Relaxed surfaces of BaPd5Sb4 (I-4)

Miller indices refer to the conventional cell with roughly a = 10.2 Å, c = 4.5 Å. A slab's termination, or an adsorbate's site, needn't be the most stable one. Unless it was free, the lattice is the bulk crystal's, which may come from another functional.

A (110) slab (4 Ba, 20 Pd and 16 Sb atoms), relaxed in PBEsol with the first 14 atoms held:
40
Lattice="7.5069 0 0 -2.7541 8.6669 0 0 0 30.1088" pbc="T T F"
Sb 0.711 2.856 12.531
Sb -0.666 7.19 12.531
Sb 4.484 1.18 13.512
Sb 3.107 5.513 13.512
Pd 2.713 3.022 14.176
Pd 1.336 7.356 14.176
Ba 0 0 15.054
Ba -1.377 4.333 15.054
Pd 3.547 0.902 15.932
Pd 2.17 5.235 15.932
Sb 1.787 2.708 16.597
Sb 0.41 7.042 16.597
Sb 5.277 1.922 17.578
Sb 3.9 6.255 17.578
Ba 6.325 2.53 8.491
Sb 1.961 1.586 9.07
Sb 0.118 5.931 9.278
Pd 1.619 3.951 10.139
Pd 0.493 8.338 10.17
Sb 3.103 8.362 10.384
Sb 4.269 4.159 10.453
Pd 0.724 0.478 11.269
Pd 3.05 2.052 11.543
Pd -0.781 4.756 11.45
Pd 1.651 6.31 11.539
Pd 5.877 2.095 11.554
Pd 4.506 6.489 11.574
Pd 0.127 2.653 18.548
Pd -1.3 7.046 18.538
Pd 2.527 4.202 18.561
Pd 1.095 8.561 18.58
Pd 5.361 4.309 18.686
Pd 3.93 8.662 18.788
Sb 0.225 5.207 19.548
Sb 1.547 0.76 19.768
Pd 2.443 6.531 19.947
Pd 3.754 2.246 20.014
Sb 3.982 4.683 20.916
Sb 5.09 0.205 20.957
Ba -0.532 2.81 21.635

A (110) slab (2 Ba, 10 Pd and 8 Sb atoms), relaxed in PBEsol with the first 6 atoms held:
20
Lattice="4.547 0 0 2.2735 7.1544 0 0 0 29.2307" pbc="T T F"
Sb 2.04 1.543 12.531
Sb 4.78 4.631 13.512
Pd 2.488 3.501 14.176
Ba 0 0 15.054
Pd 4.762 3.653 15.932
Sb 2.507 2.523 16.597
Ba 4.017 6.869 8.548
Sb 3.732 2.349 8.951
Pd 1.41 2.772 10.146
Sb 1.867 5.365 10.561
Pd 4.281 0.807 11.275
Pd 3.619 3.508 11.51
Pd 4.205 6.276 11.635
Sb 4.15 5.49 17.782
Pd 1.966 0.873 18.54
Pd 1.189 3.566 18.588
Pd 6.473 6.334 18.85
Sb 4.206 1.648 19.705
Pd 3.413 4.116 20.04
Sb 5.672 4.991 20.944

A (310) slab (8 Ba, 40 Pd and 32 Sb atoms), relaxed in PBEsol with the first 34 atoms held:
80
Lattice="4.547 0 0 0 31.9954 0 0 0 28.5982" pbc="T T F"
Pd 4.332 2.351 12.239
Pd 2.059 18.349 12.239
Sb 0.233 6.652 12.448
Sb 2.04 15.746 12.447
Sb 2.507 22.649 12.448
Sb 4.313 31.744 12.447
Ba 2.273 9.599 12.699
Ba 0 25.596 12.699
Sb 2.04 3.451 12.952
Sb 0.233 12.546 12.951
Sb 4.313 19.449 12.952
Sb 2.507 28.543 12.951
Pd 2.059 0.848 13.16
Pd 4.332 16.846 13.16
Pd 2.488 5.938 13.548
Pd 0.215 21.936 13.548
Pd 3.41 14.398 14.299
Pd 1.137 30.396 14.299
Pd 0.215 6.86 15.05
Pd 2.488 22.857 15.05
Pd 4.332 11.95 15.438
Pd 2.059 27.948 15.438
Sb 2.507 0.253 15.648
Sb 4.313 9.347 15.646
Sb 0.233 16.25 15.648
Sb 2.04 25.345 15.646
Ba 0 3.2 15.899
Ba 2.273 19.197 15.899
Sb 2.507 6.146 16.15
Sb 2.04 13.049 16.152
Sb 0.233 22.144 16.15
Sb 4.313 29.047 16.152
Pd 2.059 10.447 16.359
Pd 4.332 26.445 16.359
Sb 4.127 9.739 8.541
Pd 4.448 24.425 8.965
Sb 4.49 29.456 9.216
Sb 2.356 12.008 9.314
Sb 4.315 21.903 9.388
Sb 2.217 25.727 9.361
Sb 1.863 6.382 9.52
Sb 3.666 2.761 9.561
Pd 1.833 9.234 9.709
Sb 1.346 18.347 9.679
Pd 4.526 26.946 9.844
Ba 1.984 31.971 9.851
Ba 4.38 15.115 9.999
Pd 2.113 23.168 9.97
Pd 4.128 7.583 10.116
Pd 1.337 3.79 10.222
Pd 3.609 19.516 10.161
Pd 2.276 28.469 10.276
Pd 0.115 11.613 10.53
Pd 3.528 4.911 11.152
Pd 1.308 20.731 11.181
Pd 2.463 13.115 11.767
Pd 0.153 29.233 11.824
Pd 2.427 15.56 16.774
Pd 0.19 31.679 16.831
Pd 1.254 7.888 17.446
Pd 3.582 24.062 17.418
Pd 2.389 1.185 18.068
Pd 0.003 16.325 18.322
Pd 3.61 9.008 18.376
Pd 1.336 25.277 18.437
Pd 1.855 5.215 18.482
Pd 4.387 21.626 18.628
Ba 2.107 29.678 18.6
Ba 4.257 12.823 18.747
Pd 2.252 17.848 18.754
Pd 4.106 3.564 18.889
Sb 3.619 26.447 18.919
Sb 1.392 10.038 19.037
Sb 4.137 6.416 19.079
Sb 4.491 19.067 19.237
Sb 2.041 22.89 19.211
Sb 0.082 0.79 19.284
Sb 2.216 15.338 19.382
Pd 2.174 20.369 19.633
Sb 1.853 3.059 20.058

A (210) slab (5 Ba, 25 Pd and 20 Sb atoms), relaxed in PBEsol with the first 20 atoms held:
50
Lattice="4.547 0 0 0 22.6242 0 0 0 27.1583" pbc="T T F"
Sb 4.313 3.859 11.447
Sb 2.507 0.619 11.493
Pd 4.332 6.465 11.609
Pd 2.059 4.847 12.309
Sb 0.233 10.693 12.425
Sb 2.04 7.453 12.471
Pd 2.488 17.318 12.768
Pd 1.137 2.262 13.09
Ba 2.273 13.575 13.09
Pd 2.488 9.831 13.413
Sb 2.04 19.696 13.71
Sb 0.233 16.456 13.756
Pd 2.059 22.302 13.872
Pd 4.332 20.684 14.571
Sb 4.313 0.666 14.733
Sb 2.507 3.906 14.687
Pd 0.215 10.531 15.031
Ba 0 6.787 15.353
Pd 3.41 18.099 15.353
Pd 0.215 3.044 15.675
Sb 0.124 1.163 7.826
Ba 2.115 3.861 8.829
Pd 2.406 0.62 8.913
Sb 3.678 6.949 9.06
Sb 2.133 10.491 9.307
Pd 2.264 13.06 9.331
Pd 1.378 8.006 9.726
Sb 0.038 14.302 9.853
Pd 4.479 11.653 10.076
Sb 2.39 18.105 10.268
Pd 0.192 1.444 10.446
Pd 2.361 15.488 10.465
Pd 3.615 9.005 10.906
Ba 0.09 20.637 10.909
Pd 0.127 16.951 11.094
Pd 3.891 15.243 15.909
Sb 2.534 9.524 15.957
Pd 1.581 13.718 16.473
Pd 1.164 19.068 16.51
Sb 3.817 12.529 16.693
Sb 1.62 16.433 16.682
Sb 3.447 20.193 17.075
Pd 2.418 4.419 17.213
Ba 2.122 0.857 17.26
Pd 1.236 11.046 17.589
Pd 1.974 8.272 18.157
Sb 0.121 3.775 18.307
Pd 4.215 6.58 18.386
Sb 4.254 9.316 18.894
Sb 1.951 5.934 19.464

A (100) slab (6 Ba, 30 Pd and 24 Sb atoms), relaxed in PBEsol with the first 28 atoms held:
60
Lattice="9.0939 0 0 4.547 10.1178 0 0 0 30.9768" pbc="T T F"
Sb 2.04 2.184 12.265
Sb 6.587 2.184 12.265
Pd 3.41 0 12.959
Pd 7.957 0 12.959
Ba 4.547 5.059 12.959
Ba 9.094 5.059 12.959
Sb 6.587 7.934 13.652
Sb 11.134 7.934 13.652
Pd 2.488 1.962 14.814
Pd 7.035 1.962 14.814
Pd 4.332 8.263 14.921
Pd 8.879 8.263 14.921
Sb 4.78 0.693 15.143
Sb 9.327 0.693 15.143
Sb 2.507 4.365 15.834
Sb 7.054 4.365 15.834
Pd 6.606 6.914 16.056
Pd 11.153 6.914 16.056
Pd 4.762 3.097 16.163
Pd 9.309 3.097 16.163
Sb 4.313 7.243 17.324
Sb 8.86 7.243 17.324
Ba 2.273 0 18.018
Ba 6.82 0 18.018
Pd 5.684 5.059 18.018
Pd 10.231 5.059 18.018
Sb 4.313 2.875 18.711
Sb 8.86 2.875 18.711
Pd 5.113 5.487 7.99
Ba 2.336 0.477 8.781
Sb 4.301 3.253 8.794
Sb 7.191 6.517 9.049
Sb 8.846 3.961 9.121
Sb 2.806 6.106 9.165
Pd 9.512 6.472 10.14
Pd 2.108 3.696 10.176
Pd 6.448 3.866 10.219
Pd 4.992 6.653 10.505
Sb 9.506 9.372 10.822
Sb 4.752 9.315 10.861
Pd 4.357 1.901 11.007
Pd 8.878 2.048 11.015
Pd 11.651 7.919 11.137
Pd 7.234 8.123 11.132
Pd 9.365 7.073 19.901
Pd 4.722 7.27 19.876
Pd 2.077 2.936 20.008
Pd 6.62 3.312 19.981
Sb 2.769 5.53 19.954
Sb 6.977 5.975 20.125
Pd 4.479 1.281 20.787
Pd 7.011 8.645 20.825
Pd 8.87 1.583 20.946
Pd 11.338 9.966 21.228
Pd 11.516 7.327 21.658
Sb 2.151 1.057 21.938
Sb 4.57 8.974 21.892
Sb 9.275 8.683 22.069
Ba 9.314 4.576 22.192
Sb 6.531 2.148 22.264
